Relaxed structures: Fm-3m Co2MnAl(110) on Fd-3m ZnCr2O4(110)

2 cells of Co2MnAl(110) on 1 of ZnCr2O4(110), with [001] along [1-10]; the film is strained by +4.5% and +3.2% in the plane and −4.3% along its normal. The learned potential PET-MAD placed the film on the substrate, for up to three pairs of terminations. DFT then relaxed up to 6 Å on each side of the interface, with the rest of the substrate held and the rest of the film rigid, and the same atoms of each slab alone.

The strained slab of Fm-3m Co2MnAl(110) alone (12 Al, 24 Co and 12 Mn atoms), relaxed in r2SCAN+rVV10:
48
Lattice="5.899 0 0 0 8.2434 0 0 0 23.04" pbc="T T F"
Co 1.486 3.989 6.545
Co 4.401 3.989 6.545
Co 1.486 8.11 6.545
Co 4.401 8.11 6.545
Al 2.943 1.928 6.688
Mn 5.893 1.928 6.665
Al 2.943 6.049 6.688
Mn 5.893 6.049 6.665
Mn 2.943 3.987 8.546
Al 5.893 3.987 8.549
Mn 2.943 8.109 8.546
Al 5.893 8.109 8.549
Co 1.459 1.927 8.584
Co 4.428 1.927 8.584
Co 1.459 6.048 8.584
Co 4.428 6.048 8.584
Al 2.943 1.925 10.526
Mn 5.893 1.925 10.533
Co 1.46 3.985 10.523
Co 4.427 3.985 10.523
Al 2.943 6.046 10.526
Mn 5.893 6.046 10.533
Co 1.46 8.107 10.523
Co 4.427 8.107 10.523
Co 1.469 1.922 12.476
Co 4.418 1.922 12.476
Mn 2.943 3.983 12.476
Al 5.893 3.983 12.476
Co 1.469 6.044 12.476
Co 4.418 6.044 12.476
Mn 2.943 8.105 12.476
Al 5.893 8.105 12.476
Al 2.943 1.922 14.387
Mn 5.893 1.922 14.387
Co 1.469 3.983 14.387
Co 4.418 3.983 14.387
Al 2.943 6.044 14.387
Mn 5.893 6.044 14.387
Co 1.469 8.105 14.387
Co 4.418 8.105 14.387
Co 1.469 1.922 16.298
Co 4.418 1.922 16.298
Mn 2.943 3.983 16.298
Al 5.893 3.983 16.298
Co 1.469 6.044 16.298
Co 4.418 6.044 16.298
Mn 2.943 8.105 16.298
Al 5.893 8.105 16.298
